Relaxed surfaces of CaO (Cmcm)

Miller indices refer to the conventional cell with roughly a = 3.5 Å, b = 14.1 Å, c = 4.8 Å. A slab's termination, or an adsorbate's site, needn't be the most stable one. Unless it was free, the lattice is the bulk crystal's, which may come from another functional.

A (130) slab (16 Ca and 16 O atoms), relaxed in r2SCAN with the first 16 atoms held:
32
Lattice="4.7552 0 0 0 8.8556 0 0 0 24.8912" pbc="T T F"
O 1.189 5.817 10.343
Ca 3.566 5.837 10.357
Ca 1.189 3.555 10.859
O 3.566 3.56 10.863
O 1.189 1.053 11.196
Ca 3.566 1.058 11.2
Ca 1.189 7.632 11.701
O 3.566 7.651 11.716
O 1.189 3.696 13.175
Ca 3.566 3.715 13.19
Ca 1.189 1.434 13.692
O 3.566 1.439 13.696
O 1.189 7.787 14.028
Ca 3.566 7.792 14.032
Ca 1.189 5.51 14.534
O 3.566 5.53 14.549
O 1.189 7.861 7.52
Ca 3.566 7.873 7.493
Ca 1.189 5.621 8.088
O 3.566 5.64 8.103
O 1.189 3.227 8.484
Ca 3.566 3.227 8.474
Ca 1.189 0.917 8.769
O 3.566 0.919 8.774
O 1.189 1.572 16.117
Ca 3.566 1.575 16.122
Ca 1.189 8.12 16.417
O 3.566 8.12 16.407
O 1.189 5.708 16.788
Ca 3.566 5.726 16.803
Ca 1.189 3.474 17.398
O 3.566 3.486 17.371

A (001) slab (12 Ca and 12 O atoms), relaxed in r2SCAN:
24
Lattice="3.539 0 0 -1.7695 7.0882 0 0 0 26.9081" pbc="T T F"
O 1.769 2.592 7.529
Ca 0 4.49 7.515
Ca 0 1.115 7.568
O 1.769 5.94 7.599
O 0 1.149 9.882
Ca 1.769 2.66 9.877
O 0 4.439 9.87
Ca 1.769 5.965 9.901
Ca 0 1.123 12.262
O 1.769 2.644 12.266
Ca 0 4.439 12.267
O 1.769 5.941 12.275
O 0 1.147 14.633
Ca 1.769 2.65 14.641
O 0 4.445 14.642
Ca 1.769 5.965 14.646
Ca 0 1.123 17.008
O 1.769 2.649 17.038
Ca 0 4.428 17.031
O 1.769 5.94 17.026
O 0 1.148 19.309
Ca 1.769 5.973 19.34
Ca 1.769 2.598 19.393
O 0 4.496 19.379

A (150) slab (20 Ca and 20 O atoms), relaxed in r2SCAN:
40
Lattice="4.7552 0 0 0 11.3366 0 0 0 25.7894" pbc="T T F"
O 1.189 7.796 7.494
Ca 3.566 7.833 7.47
Ca 1.189 5.605 7.563
O 3.566 5.641 7.604
Ca 1.189 9.146 9.297
O 3.566 9.142 9.302
O 1.189 0.056 9.627
Ca 3.566 0.058 9.62
O 1.189 4.732 9.646
Ca 3.566 4.73 9.667
Ca 1.189 2.382 9.848
O 3.566 2.394 9.875
Ca 1.189 6.235 11.43
O 3.566 6.233 11.453
O 1.189 8.561 11.613
Ca 3.566 8.561 11.606
Ca 1.189 11.024 12.041
O 3.566 11.018 12.024
O 1.189 2.005 12.06
Ca 3.566 2.013 12.105
Ca 1.189 3.511 13.685
O 3.566 3.519 13.73
Ca 3.566 5.836 13.749
O 1.189 5.843 13.765
Ca 1.189 8.299 14.183
O 3.566 8.299 14.177
O 1.189 10.628 14.337
Ca 3.566 10.625 14.359
O 1.189 3.129 15.914
Ca 3.566 3.142 15.941
Ca 1.189 0.794 16.122
O 3.566 0.792 16.143
Ca 1.189 5.466 16.169
O 3.566 5.467 16.163
O 1.189 7.718 16.488
Ca 3.566 7.714 16.492
O 1.189 11.22 18.185
Ca 3.566 11.255 18.227
Ca 1.189 9.028 18.32
O 3.566 9.064 18.295

A (110) slab (12 Ca and 12 O atoms), relaxed in r2SCAN with the first 8 atoms held:
24
Lattice="4.7552 0 0 0 7.3057 0 0 0 24.5225" pbc="T T F"
O 1.189 5.337 10.944
Ca 3.566 5.361 10.949
Ca 1.189 0.231 11.493
O 3.566 0.254 11.498
Ca 1.189 3.452 12.297
O 3.566 3.458 12.298
O 1.189 1.276 13.577
Ca 3.566 1.282 13.579
O 1.189 5.827 7.375
Ca 3.566 5.806 7.351
Ca 1.189 0.631 8.016
O 3.566 0.598 8.078
Ca 1.189 4.225 8.978
O 3.566 4.23 8.966
O 1.189 2.002 9.948
Ca 3.566 2.004 9.945
O 1.189 4.504 14.377
Ca 3.566 4.516 14.413
Ca 1.189 6.694 15.027
O 3.566 6.718 15.055
Ca 1.189 2.58 15.614
O 3.566 2.562 15.605
O 1.189 0.697 16.861
Ca 3.566 0.706 16.886
